Relaxed structures: amorphous Co63Ni23Nb14

A learned potential made each cell by melting and quenching, and DFT then relaxed it at 0 K.

A cell of the glass, with its volume free (Co62Nb14Ni23), relaxed in r2SCAN:
99
Lattice="10.5486 0 0 0 10.5486 0 0 0 10.5486" pbc="T T T"
Co 5.492 0.113 0.051
Co 3.706 2.169 0.146
Co 4.389 5.855 0.073
Co 9.712 9.615 0.149
Co 7.78 0.515 0.248
Co 8.382 4.87 0.234
Ni 3.202 10.086 0.337
Nb 1.191 1.386 0.64
Co 2.89 7.727 0.584
Co 6.578 6.74 0.762
Co 6.174 2.423 1.034
Nb 8.881 2.492 1.263
Ni 0.339 7.205 1.304
Co 5.196 8.655 1.34
Co 1.17 9.471 1.258
Co 4.328 4.011 1.498
Co 10.516 4.439 1.521
Nb 2.169 5.527 1.672
Nb 7.999 8.852 1.794
Ni 8.743 6.406 2.1
Co 6.637 0.446 2.233
Ni 2.321 2.939 2.199
Nb 4.134 0.893 2.288
Ni 9.562 0.235 2.387
Nb 6.91 4.675 2.366
Co 4.413 6.573 2.456
Ni 3.109 8.866 2.714
Ni 0.171 2.289 2.922
Co 6.57 7.236 3.101
Co 1.6 0.379 3.241
Co 0.399 8.616 3.204
Co 5.353 3.177 3.415
Ni 7.854 2.081 3.494
Ni 9.206 4.12 3.532
Co 10.498 6.219 3.626
Co 5.561 9.39 3.582
Co 1.14 4.271 3.884
Co 3.457 4.602 3.921
Co 2.252 6.813 4.002
Co 8.858 8.14 4.078
Co 7.698 10.167 4.143
Co 3.164 2.164 4.324
Ni 5.595 5.522 4.439
Ni 5.768 1.256 4.554
Co 8.07 6.006 4.558
Co 3.778 10.415 4.603
Co 10.211 10.349 4.749
Co 4.313 7.742 4.752
Co 1.929 9.078 4.866
Nb 10.374 2.508 5.326
Co 6.704 7.936 5.306
Nb 7.378 3.646 5.454
Co 0.132 7.609 5.526
Co 1.703 0.804 5.76
Ni 8.136 1.181 5.762
Co 4.826 3.548 5.76
Co 9.756 4.994 5.873
Co 1.462 5.528 5.881
Co 5.945 10.001 6.044
Ni 2.321 3.384 6.122
Co 3.822 5.657 6.118
Co 8.606 9.35 6.201
Ni 3.835 1.488 6.592
Ni 6.495 5.931 6.594
Co 2.453 7.505 6.595
Co 8.619 7.061 6.697
Co 3.383 9.734 6.749
Co 6.055 1.79 6.93
Co 10.125 0.509 7.06
Co 0.978 9.202 7.129
Co 4.786 7.84 7.15
Co 9.136 2.671 7.483
Co 7.034 8.313 7.737
Ni 0.171 6.798 7.759
Ni 6.409 3.884 7.868
Co 0.828 4.389 7.859
Nb 1.303 2.007 8.124
Nb 7.669 0.381 8.172
Nb 8.793 4.928 8.233
Co 4.794 5.659 8.22
Ni 5.264 10.003 8.317
Nb 3.766 3.471 8.352
Co 9.545 9.151 8.429
Ni 2.964 8.741 8.766
Ni 3.366 0.73 8.858
Nb 2.447 6.144 8.873
Co 6.797 6.331 9.009
Co 5.588 1.933 9.202
Co 1.175 10.274 9.265
Ni 9.731 1.081 9.432
Ni 7.807 2.688 9.537
Co 4.967 7.9 9.6
Co 0.917 8.037 9.707
Ni 10.2 3.344 9.807
Co 7.054 8.91 9.947
Co 0.274 5.567 9.977
Nb 9.002 7.213 10.008
Co 6.106 4.306 10.217
Co 2.014 3.808 10.285

A cell of the glass, with its volume free (Co64Nb14Ni23), relaxed in r2SCAN:
101
Lattice="10.6104 0 0 0 10.6104 0 0 0 10.6104" pbc="T T T"
Co 4.878 9.039 0.034
Co 0.952 0.559 0.187
Ni 3.661 0.491 0.284
Nb 2.499 2.855 0.278
Co 1.453 6.92 0.398
Ni 8.731 0.344 0.582
Ni 5.957 1.185 0.83
Co 10.107 2.372 0.836
Nb 5.472 3.73 0.84
Co 8.04 7.266 0.888
Co 6.995 9.338 1.03
Co 3.463 5.621 1.116
Ni 7.725 2.616 1.598
Ni 0.843 4.398 1.575
Ni 9.019 4.526 1.631
Co 10.127 6.606 1.644
Co 3.251 8.068 1.687
Ni 6.842 5.488 1.815
Co 5.465 7.473 1.851
Co 0.939 8.444 2.134
Co 3.922 1.852 2.215
Co 10.391 0.344 2.333
Co 5.072 10.083 2.307
Co 1.359 2.114 2.407
Co 9.231 8.896 2.37
Nb 2.477 10.467 2.52
Co 3.033 3.928 2.752
Co 1.595 6.171 2.841
Nb 7.702 0.511 2.856
Ni 5.927 2.158 3.15
Co 9.728 2.723 3.163
Co 5.129 4.618 3.209
Co 8.39 6.657 3.267
Co 7.032 8.505 3.25
Co 3.797 6.44 3.406
Co 10.031 5.09 3.644
Nb 7.539 3.883 3.894
Co 6.164 6.506 4.04
Ni 1.174 3.79 4.096
Co 0.669 9.642 4.082
Ni 2.276 8.061 4.215
Co 4.564 8.635 4.19
Co 4.486 0.541 4.338
Co 10.352 7.398 4.304
Co 2.74 2.019 4.419
Co 0.417 1.293 4.542
Co 6.582 9.966 4.854
Co 4.729 3.236 4.972
Nb 9.171 9.639 4.967
Ni 8.509 1.487 5.109
Co 8.687 5.45 5.54
Co 4.156 5.661 5.529
Nb 1.449 5.976 5.529
Co 6.172 1.522 5.604
Co 7.983 7.662 5.589
Nb 2.436 10.3 5.765
Nb 10.068 3.368 5.939
Ni 2.563 3.807 6.033
Co 6.379 5.412 6.082
Co 5.781 7.816 6.072
Co 0.828 8.466 6.28
Co 7.293 3.44 6.43
Co 3.382 7.718 6.412
Ni 4.798 9.952 6.482
Co 10.287 0.403 6.717
Co 1.561 1.796 6.693
Co 3.97 1.681 6.865
Co 10.024 6.532 6.942
Co 4.744 3.89 7.228
Nb 7.421 10.047 7.248
Ni 8.634 1.889 7.507
Co 2.857 5.628 7.662
Co 9.583 8.633 7.744
Ni 0.686 4.713 7.787
Ni 6.261 1.798 7.906
Ni 5.017 6.339 7.854
Nb 7.566 6.644 8.007
Ni 8.916 4.406 8.08
Co 3.153 9.045 8.235
Ni 2.633 3.279 8.348
Co 5.565 8.537 8.414
Co 0.954 9.956 8.351
Ni 1.29 7.396 8.475
Co 4.726 0.125 8.691
Co 6.415 4.319 8.661
Co 2.549 0.919 8.828
Nb 0.22 2.251 8.799
Co 9.286 0.079 8.911
Ni 4.659 2.4 9.445
Co 9.827 6.541 9.388
Co 4.197 4.813 9.537
Ni 7.872 8.551 9.514
Co 6.798 0.05 9.618
Co 3.54 7.167 9.717
Nb 7.918 2.512 9.782
Co 1.865 5.105 9.804
Co 10.237 4.347 10.147
Ni 7.888 5.154 10.265
Co 5.847 6.575 10.265
Co 2.21 9.166 10.405
Nb 10.21 8.853 10.51

A cell of the glass, with its volume free (Co64Nb14Ni23), relaxed in r2SCAN:
101
Lattice="10.6076 0 0 0 10.6076 0 0 0 10.6076" pbc="T T T"
Ni 9.137 5.048 0.043
Ni 4.171 0.262 0.22
Ni 6.725 5.323 0.178
Co 10.233 9.526 0.213
Co 3.752 8.376 0.39
Co 1.973 10.099 0.394
Ni 0.529 1.241 0.542
Co 4.471 5.843 0.601
Co 10.254 7.217 0.603
Co 7.843 9.37 0.796
Co 2.295 6.406 1.015
Co 5.999 7.57 0.991
Co 9.441 2.836 1.364
Nb 2.78 2.136 1.514
Co 5.631 3.551 1.621
Nb 0.679 4.583 1.564
Co 5.647 9.712 1.611
Co 7.248 1.741 1.789
Co 1.393 8.307 1.832
Nb 8.103 6.741 1.974
Co 9.415 0.516 2.077
Co 7.905 4.261 2.123
Co 4.975 1.254 2.221
Ni 3.458 4.654 2.232
Co 9.629 8.779 2.438
Co 3.304 9.986 2.355
Co 0.603 2.267 2.715
Co 5.769 5.65 2.666
Co 10.391 6.531 2.98
Nb 3.905 7.521 3.004
Ni 7.502 10.254 3.06
Nb 1.007 10.535 3.068
Ni 6.421 8.149 3.369
Co 1.899 5.917 3.633
Co 4.436 3 3.743
Co 2.191 3.561 3.823
Nb 8.802 2.098 3.977
Ni 6.652 3.802 4.033
Ni 10.442 4.177 3.971
Co 4.96 10.062 3.998
Ni 6.302 1.468 4.116
Co 3.087 1.107 4.231
Co 8.514 5.386 4.233
Co 0.909 8.217 4.183
Co 8.78 7.872 4.444
Ni 9.529 10.076 4.493
Co 4.177 5.281 4.641
Co 6.476 6.278 4.783
Ni 2.929 9.363 4.935
Co 0.762 2.158 5.046
Co 10.562 6.222 5.357
Co 4.944 7.889 5.43
Nb 6.963 9.791 5.44
Co 2.545 7.036 5.569
Co 1.463 4.604 5.811
Co 0.927 10.516 5.754
Co 2.982 2.812 5.89
Co 5.212 3.554 5.956
Ni 4.986 1.207 6.101
Ni 7.411 1.945 6.12
Co 7.406 4.429 6.14
Co 9.584 1.046 6.25
Co 0.013 8.297 6.304
Nb 9.621 3.745 6.608
Nb 8.411 6.826 6.71
Co 2.78 0.696 7.032
Co 3.43 5.144 7.033
Co 8.898 9.548 6.98
Co 4.563 9.666 6.972
Nb 5.763 5.839 7.22
Ni 2.012 8.957 7.19
Co 0.891 2.112 7.397
Co 1.377 6.61 7.556
Co 3.809 7.55 7.588
Co 6.463 8.299 7.577
Co 6.735 0.165 7.776
Co 3.666 2.944 8.085
Nb 6.333 2.749 8.162
Ni 1.58 4.236 8.195
Co 9.967 5.566 8.224
Ni 8.725 1.795 8.265
Co 4.667 0.839 8.598
Ni 7.811 4.725 8.578
Nb 0.424 10.594 8.608
Co 10.189 8.015 8.658
Co 3.168 9.732 9.018
Ni 4.944 4.623 9.243
Co 8.283 9.799 9.151
Co 3.061 6.173 9.272
Co 5.296 7.061 9.405
Ni 2.341 1.589 9.511
Nb 10.437 3.085 9.61
Nb 7.935 7.261 9.593
Ni 5.77 9.316 9.663
Co 1.608 8.078 9.769
Co 0.835 5.756 9.878
Ni 6.51 0.848 10.273
Co 4.739 2.523 10.355
Co 7.561 3.089 10.439
Ni 2.673 4.031 10.435
Co 8.847 0.995 10.505
